Relaxed structures from a DFT study of interstitial O in a stack of monoclinic ZrO2(010) between TiN(001) electrodes with 5.5 more O per nm²

They can include metastable forms and reference structures, such as a clean host or a free molecule. Learned potentials proposed many of the starting structures, and made any amorphous part.

A periodic cell (N60O125Ti60Zr56), relaxed in r2SCAN:
301
Lattice="10.6607 0 0 3.6445 10.1684 0 0.5174 -0.2549 30.6042" pbc="T T T"
N 11.242 2.344 0.036
Ti 9.845 6.761 0.051
N 6.16 9.795 0.132
N 8.919 0.436 0.21
N 4.838 1.367 0.173
N 7.221 3.055 0.189
N 3.047 4.029 0.18
N 5.43 5.634 0.212
N 11.951 6.488 0.174
N 7.841 7.275 0.237
N 3.714 8.168 0.218
N 10.217 8.98 0.236
N 9.584 4.747 0.252
Ti 11.338 2.207 2.025
Ti 6.051 9.925 2.106
N 0.373 0.131 2.212
Ti 8.989 0.53 2.181
N 6.879 0.955 2.209
Ti 4.779 1.391 2.161
N 2.723 1.81 2.234
N 9.28 2.62 2.21
Ti 7.211 3.049 2.22
N 5.114 3.5 2.188
Ti 3.02 3.887 2.175
N 11.648 4.334 2.216
Ti 9.598 4.701 2.236
N 7.509 5.174 2.241
N 3.372 6.06 2.208
N 9.898 6.867 2.228
N 5.767 7.745 2.216
Ti 3.691 8.217 2.224
N 12.282 8.578 2.22
N 8.147 9.423 2.183
Ti 5.433 5.604 2.273
Ti 11.967 6.467 2.263
Ti 7.835 7.293 2.294
Ti 10.232 9.02 2.275
N 4.805 1.373 4.32
Ti 2.729 1.788 4.338
N 11.34 2.217 4.319
Ti 9.289 2.622 4.348
N 7.206 3.06 4.333
Ti 5.116 3.48 4.344
N 3.053 3.911 4.326
Ti 11.664 4.298 4.332
N 5.442 5.618 4.346
Ti 3.37 6.042 4.319
N 11.968 6.446 4.343
Ti 5.753 7.76 4.331
Ti 8.133 9.437 4.306
N 6.07 9.856 4.323
Ti 0.359 0.124 4.379
N 8.955 0.529 4.352
Ti 6.887 0.953 4.351
N 9.591 4.741 4.351
Ti 7.511 5.165 4.356
Ti 9.9 6.856 4.353
N 7.826 7.303 4.364
N 3.687 8.166 4.354
Ti 12.286 8.596 4.377
N 10.205 8.998 4.351
N 2.749 1.788 6.446
Ti 7.226 3.052 6.432
Ti 5.428 5.646 6.437
Ti 11.988 6.421 6.433
Ti 7.813 7.332 6.444
Ti 10.181 9.009 6.445
N 0.339 0.11 6.511
Ti 8.941 0.566 6.475
N 6.88 0.948 6.492
Ti 4.801 1.333 6.455
Ti 11.347 2.227 6.514
N 9.285 2.626 6.486
N 5.141 3.493 6.458
Ti 3.055 3.919 6.467
N 11.664 4.323 6.505
Ti 9.598 4.701 6.454
N 7.521 5.18 6.471
N 3.374 6.035 6.495
N 9.894 6.855 6.498
N 5.748 7.744 6.498
Ti 3.69 8.137 6.458
N 12.274 8.584 6.507
N 8.128 9.423 6.453
Ti 6.079 9.845 6.507
N 4.855 1.448 8.422
N 3.122 3.875 8.449
N 5.472 5.599 8.435
N 11.959 6.487 8.433
N 11.389 2.189 8.486
N 7.222 3.051 8.522
N 9.571 4.703 8.476
N 7.854 7.294 8.523
N 10.177 8.968 8.481
N 5.952 9.86 8.451
N 8.918 0.578 8.606
Ti 5.158 3.501 8.588
N 3.662 8.135 8.592
Ti 6.886 0.996 8.696
Ti 7.466 5.191 8.74
Ti 9.934 6.747 8.665
Ti 12.242 8.52 8.687
Ti 0.308 0.167 8.752
Ti 5.703 7.765 8.807
Ti 3.336 6.019 8.931
Ti 2.896 1.648 9.045
Ti 11.747 4.276 8.981
Ti 9.31 2.713 9.071
Ti 8.285 9.199 9.086
O 3.718 0.396 10.29
O 2.079 5.176 10.351
O 5.094 3.412 10.537
O 10.656 3.572 10.487
O 10.14 6.265 10.52
O 6.084 8.136 10.536
O 10.729 0.555 10.636
O 6.781 0.837 10.601
O 7.469 5.087 10.555
O 4.315 6.123 10.589
O 11.999 8.605 10.574
O 2.468 2.515 10.679
O 8.915 8.619 10.77
O 8.546 2.533 10.948
Zr 8.772 0.292 11.509
Zr 3.533 4.418 11.561
Zr 9.132 4.655 11.582
Zr 6.406 2.518 11.876
Zr 11.539 2.162 11.974
Zr 10.591 7.606 11.992
Zr 7.832 9.807 12.016
Zr 5.236 7.212 12.138
O 4.899 1.304 12.834
O 3.66 6.063 12.939
O 9.098 6.283 12.853
O 10.052 1.099 12.994
O 12.051 8.881 13.047
O 2.177 0.942 13.096
O 7.474 1.12 13.15
O 2.265 3.569 13.068
O 10.34 3.632 13.107
O 4.986 3.702 13.126
O 7.67 3.714 13.105
O 4.151 8.585 13.147
O 6.734 8.585 13.175
O 9.393 8.828 13.248
O 11.639 6.331 13.303
O 6.39 6.161 13.398
Zr 13.304 7.403 14.089
Zr 3.586 2.295 14.159
Zr 8.923 2.339 14.194
Zr 8.032 7.299 14.244
Zr 6.222 4.541 14.635
Zr 11.573 4.636 14.585
Zr 5.344 9.617 14.58
Zr 10.741 9.706 14.643
O 3.44 0.564 15.279
O 8.723 0.65 15.404
O 2.53 5.713 15.366
O 7.889 5.655 15.42
O 2.138 3.193 15.676
O 4.785 3.188 15.669
O 7.466 3.165 15.728
O 10.151 3.237 15.669
O 3.902 8.292 15.672
O 6.565 8.283 15.74
O 9.255 8.279 15.722
O 11.908 8.311 15.693
O 0.773 0.624 15.967
O 6.067 0.634 15.996
O 5.241 5.674 16.042
O 10.566 5.708 16.009
Zr 3.541 4.601 16.756
Zr 8.906 4.574 16.812
Zr 8.021 9.667 16.772
Zr 13.373 9.671 16.767
Zr 6.182 2.299 17.23
Zr 11.534 2.301 17.2
Zr 5.319 7.38 17.223
Zr 10.661 7.393 17.218
O 4.463 1.215 17.918
O 9.826 1.221 17.926
O 3.607 6.301 17.926
O 8.964 6.296 17.946
O 2.294 3.681 18.244
O 12.106 8.769 18.246
O 4.959 3.687 18.328
O 7.629 3.678 18.281
O 10.302 3.687 18.32
O 4.107 8.781 18.327
O 6.774 8.765 18.268
O 9.436 8.782 18.334
O 1.81 1.205 18.643
O 7.131 1.206 18.66
O 6.272 6.295 18.676
O 11.61 6.297 18.668
Zr 3.52 2.295 19.379
Zr 8.861 2.281 19.382
Zr 7.999 7.376 19.39
Zr 13.33 7.382 19.383
Zr 6.232 4.575 19.83
Zr 11.563 4.579 19.817
Zr 5.384 9.659 19.825
Zr 10.704 9.66 19.828
O 3.465 0.569 20.525
O 8.791 0.567 20.526
O 2.633 5.648 20.519
O 7.959 5.643 20.523
O 2.129 3.181 20.918
O 4.794 3.175 20.873
O 10.121 3.175 20.856
O 3.947 8.26 20.869
O 6.604 8.264 20.937
O 9.271 8.261 20.87
O 11.936 8.262 20.916
O 7.46 3.18 20.958
O 0.783 0.577 21.256
O 6.128 0.563 21.283
O 5.302 5.64 21.299
O 10.615 5.64 21.276
Zr 8.896 4.546 21.997
Zr 3.569 4.56 21.992
Zr 8.04 9.649 21.998
Zr 13.389 9.656 21.984
Zr 6.185 2.295 22.44
Zr 11.52 2.305 22.422
Zr 5.34 7.362 22.444
Zr 10.666 7.364 22.406
O 3.613 6.276 23.139
O 8.934 6.274 23.127
O 4.491 1.182 23.158
O 9.821 1.19 23.184
O 12.104 8.758 23.445
O 2.301 3.685 23.467
O 7.646 3.678 23.536
O 10.306 3.688 23.508
O 4.097 8.745 23.516
O 6.767 8.728 23.479
O 9.433 8.737 23.515
O 4.969 3.665 23.562
O 1.832 1.192 23.803
O 7.18 1.222 23.849
O 6.245 6.251 23.929
O 11.623 6.287 23.858
Zr 3.516 2.283 24.601
Zr 8.9 2.312 24.63
Zr 7.962 7.292 24.581
Zr 13.304 7.325 24.587
Zr 10.703 9.669 24.927
Zr 5.311 9.698 25.01
Zr 6.243 4.52 25.121
Zr 11.581 4.591 25.066
O 3.328 0.577 25.77
O 7.895 5.668 25.836
O 8.643 0.681 25.876
O 2.592 5.669 25.873
O 10.2 3.261 26.033
O 3.845 8.295 26.039
O 4.82 3.068 26.105
O 2.132 3.174 26.072
O 9.192 8.209 26.063
O 6.477 8.269 26.148
O 11.899 8.358 26.072
O 5.898 0.46 26.28
O 11.267 0.657 26.334
O 7.527 3.199 26.286
O 10.532 5.815 26.384
O 5.158 5.53 26.495
Zr 7.912 9.522 27.144
Zr 13.319 9.666 27.232
Zr 9.093 4.623 27.268
Zr 3.533 4.363 27.352
Zr 6.278 2.03 27.497
Zr 5.105 7.285 27.495
Zr 10.59 7.579 27.552
Zr 11.698 2.187 27.685
O 4.663 0.882 28.381
O 2.978 2.599 28.356
O 9.961 3.182 28.548
O 4.084 8.765 28.499
O 2.128 0.425 28.626
O 12.259 4.423 28.579
O 12.199 8.387 28.635
O 10.322 0.89 28.722
O 7.508 0.964 28.714
O 5.426 3.398 28.747
O 3.94 5.944 28.707
O 9.157 8.681 28.658
O 7.788 4.836 28.775
O 10.102 6.164 28.835
O 6.56 7.588 28.775
Ti 3.434 1.376 29.666
Ti 4.498 9.893 29.955
Ti 9.826 2.309 30.192
Ti 12.189 4.217 30.345
Ti 7.374 0.781 30.515
Ti 8.006 4.901 30.517
Ti 12.659 8.323 30.489
Ti 8.78 9.029 30.53
Ti 5.563 3.375 30.576
Ti 3.91 5.885 30.595
Ti 6.374 7.457 30.597

A periodic cell (N60O125Ti60Zr56), relaxed in r2SCAN:
301
Lattice="10.6607 0 0 3.6445 10.1684 0 0.5174 -0.2549 30.6042" pbc="T T T"
N 11.387 2.199 0.108
N 11.851 6.303 0.125
N 8.905 0.342 0.181
N 4.771 1.241 0.199
N 7.136 2.859 0.2
N 3.108 3.91 0.205
N 5.227 5.719 0.241
Ti 9.862 6.486 0.177
N 3.577 8.12 0.234
N 10.142 8.965 0.25
Ti 8.146 9.403 0.244
N 6.026 9.917 0.198
N 9.631 4.58 0.265
N 7.722 7.312 0.296
Ti 5.526 7.76 0.281
Ti 11.3 2.166 2.121
Ti 7.171 3.037 2.114
Ti 8.95 0.519 2.179
N 6.847 0.886 2.246
Ti 4.761 1.398 2.215
N 5.103 3.471 2.182
Ti 3.015 3.84 2.195
N 11.621 4.246 2.238
N 3.292 5.999 2.244
N 9.841 6.76 2.219
N 12.204 8.51 2.218
N 8.087 9.386 2.223
Ti 5.964 9.924 2.231
N 0.3 0.083 2.273
N 2.699 1.779 2.273
N 9.239 2.545 2.282
Ti 9.517 4.596 2.267
N 7.46 5.108 2.331
Ti 5.417 5.543 2.26
Ti 11.896 6.326 2.271
Ti 7.78 7.128 2.278
N 5.679 7.728 2.269
Ti 3.564 8.158 2.31
Ti 10.21 8.962 2.264
N 4.77 1.332 4.34
N 7.163 3.008 4.348
N 3.018 3.865 4.347
Ti 3.303 5.986 4.337
Ti 9.849 6.788 4.35
Ti 5.702 7.697 4.325
Ti 8.091 9.393 4.292
Ti 0.307 0.09 4.402
N 8.904 0.475 4.368
Ti 6.843 0.908 4.369
Ti 2.703 1.753 4.37
N 11.297 2.166 4.357
Ti 9.218 2.586 4.38
Ti 5.098 3.439 4.369
Ti 11.629 4.243 4.357
N 9.547 4.677 4.378
Ti 7.474 5.097 4.41
N 5.391 5.57 4.362
N 11.92 6.382 4.353
N 7.777 7.247 4.376
N 3.629 8.117 4.387
Ti 12.226 8.533 4.375
N 10.157 8.94 4.36
N 6.018 9.817 4.366
Ti 11.939 6.378 6.446
N 0.291 0.066 6.532
Ti 8.901 0.521 6.501
N 6.84 0.898 6.506
Ti 4.761 1.28 6.468
N 2.712 1.746 6.476
Ti 11.309 2.181 6.535
N 9.243 2.578 6.526
Ti 7.183 2.987 6.474
N 5.103 3.449 6.476
Ti 3.018 3.875 6.481
N 11.623 4.277 6.527
Ti 9.557 4.649 6.479
N 7.476 5.136 6.493
Ti 5.385 5.611 6.462
N 3.332 5.99 6.508
N 9.85 6.81 6.502
Ti 7.77 7.299 6.466
N 5.706 7.696 6.511
Ti 3.642 8.092 6.463
N 12.224 8.539 6.515
Ti 10.136 8.97 6.46
N 8.089 9.372 6.459
Ti 6.038 9.794 6.509
N 4.819 1.399 8.437
N 5.433 5.554 8.443
N 11.919 6.449 8.437
N 11.357 2.146 8.499
N 7.185 3.011 8.544
N 3.082 3.84 8.457
N 9.526 4.669 8.495
N 7.817 7.251 8.524
N 10.133 8.926 8.491
N 5.918 9.81 8.456
N 8.881 0.531 8.625
Ti 5.118 3.458 8.593
N 3.621 8.1 8.6
Ti 6.841 0.941 8.707
Ti 7.43 5.144 8.745
Ti 9.893 6.723 8.671
Ti 12.206 8.488 8.696
Ti 0.277 0.119 8.763
Ti 5.656 7.72 8.821
Ti 3.296 5.991 8.928
Ti 2.852 1.616 9.037
Ti 11.729 4.238 8.989
Ti 9.277 2.68 9.066
Ti 8.224 9.166 9.099
O 3.664 0.372 10.299
O 2.064 5.164 10.356
O 5.064 3.395 10.542
O 10.639 3.553 10.49
O 10.117 6.256 10.522
O 6.086 8.113 10.527
O 10.713 0.527 10.644
O 6.752 0.815 10.623
O 7.435 5.052 10.572
O 4.298 6.134 10.584
O 11.975 8.585 10.58
O 2.443 2.505 10.667
O 8.884 8.604 10.773
O 8.53 2.512 10.948
Zr 8.763 0.287 11.507
Zr 3.53 4.429 11.56
Zr 9.12 4.653 11.574
Zr 6.412 2.532 11.86
Zr 11.535 2.161 11.969
Zr 10.588 7.604 11.987
Zr 7.846 9.831 12.019
Zr 5.238 7.217 12.134
O 4.91 1.326 12.837
O 3.666 6.074 12.94
O 9.103 6.282 12.854
O 10.052 1.101 12.992
O 12.056 8.892 13.044
O 2.189 0.957 13.093
O 2.268 3.579 13.062
O 10.344 3.641 13.099
O 4.994 3.724 13.119
O 7.678 3.726 13.1
O 4.16 8.597 13.139
O 7.479 1.134 13.151
O 6.743 8.602 13.165
O 9.405 8.837 13.241
O 11.651 6.342 13.292
O 6.403 6.178 13.39
Zr 13.314 7.422 14.082
Zr 3.598 2.318 14.153
Zr 8.932 2.353 14.185
Zr 8.043 7.319 14.233
Zr 6.236 4.559 14.622
Zr 11.585 4.651 14.569
Zr 5.358 9.637 14.566
Zr 10.754 9.725 14.631
O 3.452 0.589 15.272
O 8.733 0.673 15.403
O 2.538 5.738 15.359
O 7.898 5.68 15.415
O 2.157 3.219 15.667
O 4.801 3.215 15.66
O 7.485 3.188 15.713
O 10.169 3.261 15.658
O 3.92 8.319 15.662
O 6.585 8.309 15.728
O 9.274 8.305 15.71
O 11.929 8.334 15.682
O 0.791 0.653 15.951
O 6.081 0.663 15.978
O 5.256 5.704 16.025
O 10.584 5.735 15.991
Zr 3.562 4.635 16.739
Zr 8.929 4.606 16.791
Zr 8.044 9.699 16.755
Zr 13.397 9.704 16.752
Zr 6.208 2.327 17.212
Zr 11.557 2.33 17.185
Zr 5.343 7.411 17.205
Zr 10.687 7.419 17.2
O 4.494 1.245 17.908
O 9.858 1.253 17.914
O 3.633 6.337 17.909
O 8.991 6.331 17.926
O 2.321 3.717 18.232
O 12.136 8.804 18.232
O 4.989 3.723 18.307
O 7.655 3.716 18.256
O 10.332 3.723 18.306
O 4.138 8.816 18.314
O 6.803 8.804 18.255
O 9.469 8.817 18.314
O 1.843 1.241 18.627
O 7.173 1.239 18.632
O 6.305 6.338 18.656
O 11.64 6.336 18.656
Zr 3.554 2.334 19.359
Zr 8.895 2.326 19.363
Zr 8.038 7.422 19.365
Zr 13.367 7.427 19.364
Zr 6.269 4.616 19.795
Zr 11.604 4.615 19.796
Zr 5.42 9.701 19.805
Zr 10.746 9.696 19.799
O 3.498 0.612 20.509
O 8.829 0.611 20.509
O 2.685 5.688 20.486
O 8.009 5.682 20.48
O 4.835 3.225 20.842
O 10.161 3.227 20.84
O 9.319 8.306 20.847
O 2.172 3.225 20.907
O 7.502 3.223 20.901
O 3.988 8.307 20.855
O 6.651 8.308 20.924
O 11.981 8.308 20.904
O 0.822 0.623 21.239
O 6.164 0.611 21.242
O 5.356 5.688 21.285
O 10.694 5.685 21.279
Zr 3.616 4.618 21.956
Zr 8.944 4.618 21.96
Zr 8.088 9.693 21.97
Zr 13.425 9.706 21.967
Zr 6.244 2.345 22.386
Zr 11.555 2.349 22.406
Zr 5.39 7.417 22.419
Zr 10.714 7.422 22.395
O 8.959 6.384 23.039
O 4.543 1.239 23.119
O 3.645 6.333 23.107
O 9.861 1.239 23.153
O 7.687 3.728 23.435
O 12.149 8.806 23.443
O 2.348 3.749 23.452
O 5.028 3.732 23.508
O 10.349 3.748 23.511
O 4.142 8.789 23.513
O 6.817 8.811 23.473
O 9.485 8.813 23.498
O 1.873 1.249 23.785
O 7.229 1.266 23.8
O 11.631 6.346 23.904
O 6.312 6.362 23.911
Zr 3.585 2.353 24.524
Zr 8.928 2.373 24.589
Zr 8.06 7.382 24.572
Zr 13.354 7.375 24.569
Zr 10.738 9.753 24.941
Zr 6.33 4.601 25.026
Zr 5.373 9.713 24.986
Zr 11.644 4.626 25.056
O 8.155 5.644 25.593
O 3.348 0.687 25.719
O 2.691 5.687 25.826
O 8.669 0.755 25.878
O 4.914 3.16 26.042
O 10.278 3.232 26.032
O 3.873 8.308 26.05
O 9.305 8.342 26.046
O 2.252 3.218 26.067
O 7.548 3.253 26.084
O 11.947 8.423 26.074
O 5.982 0.635 26.306
O 11.276 0.622 26.274
O 6.561 8.378 26.254
O 5.271 5.669 26.41
O 10.719 5.808 26.515
Zr 7.998 9.845 27.143
Zr 3.741 4.394 27.21
Zr 9.106 4.578 27.24
Zr 13.312 9.735 27.261
Zr 5.078 7.368 27.496
Zr 10.673 7.607 27.515
Zr 6.522 2.171 27.612
Zr 11.785 2.172 27.551
O 7.529 5.465 28.119
O 4.577 1.23 28.376
O 8.414 3.012 28.404
O 4.134 8.964 28.5
O 2.198 0.669 28.601
O 10.254 1.137 28.637
O 2.583 3.321 28.614
O 3.874 5.976 28.628
O 12.255 8.293 28.631
O 8.917 8.558 28.6
O 7.374 0.632 28.702
O 5.524 3.59 28.685
O 10.826 3.649 28.657
O 9.926 6.207 28.85
Ti 8.071 6.864 29.047
O 6.39 7.708 28.957
Ti 9.467 2.648 29.852
Ti 0.82 -0.053 29.978
Ti 3.393 1.398 29.962
Ti 12.159 3.825 30.251
Ti 7.349 0.601 30.509
Ti 5.629 3.564 30.539
Ti 3.746 5.832 30.539
Ti 12.656 8.308 30.559
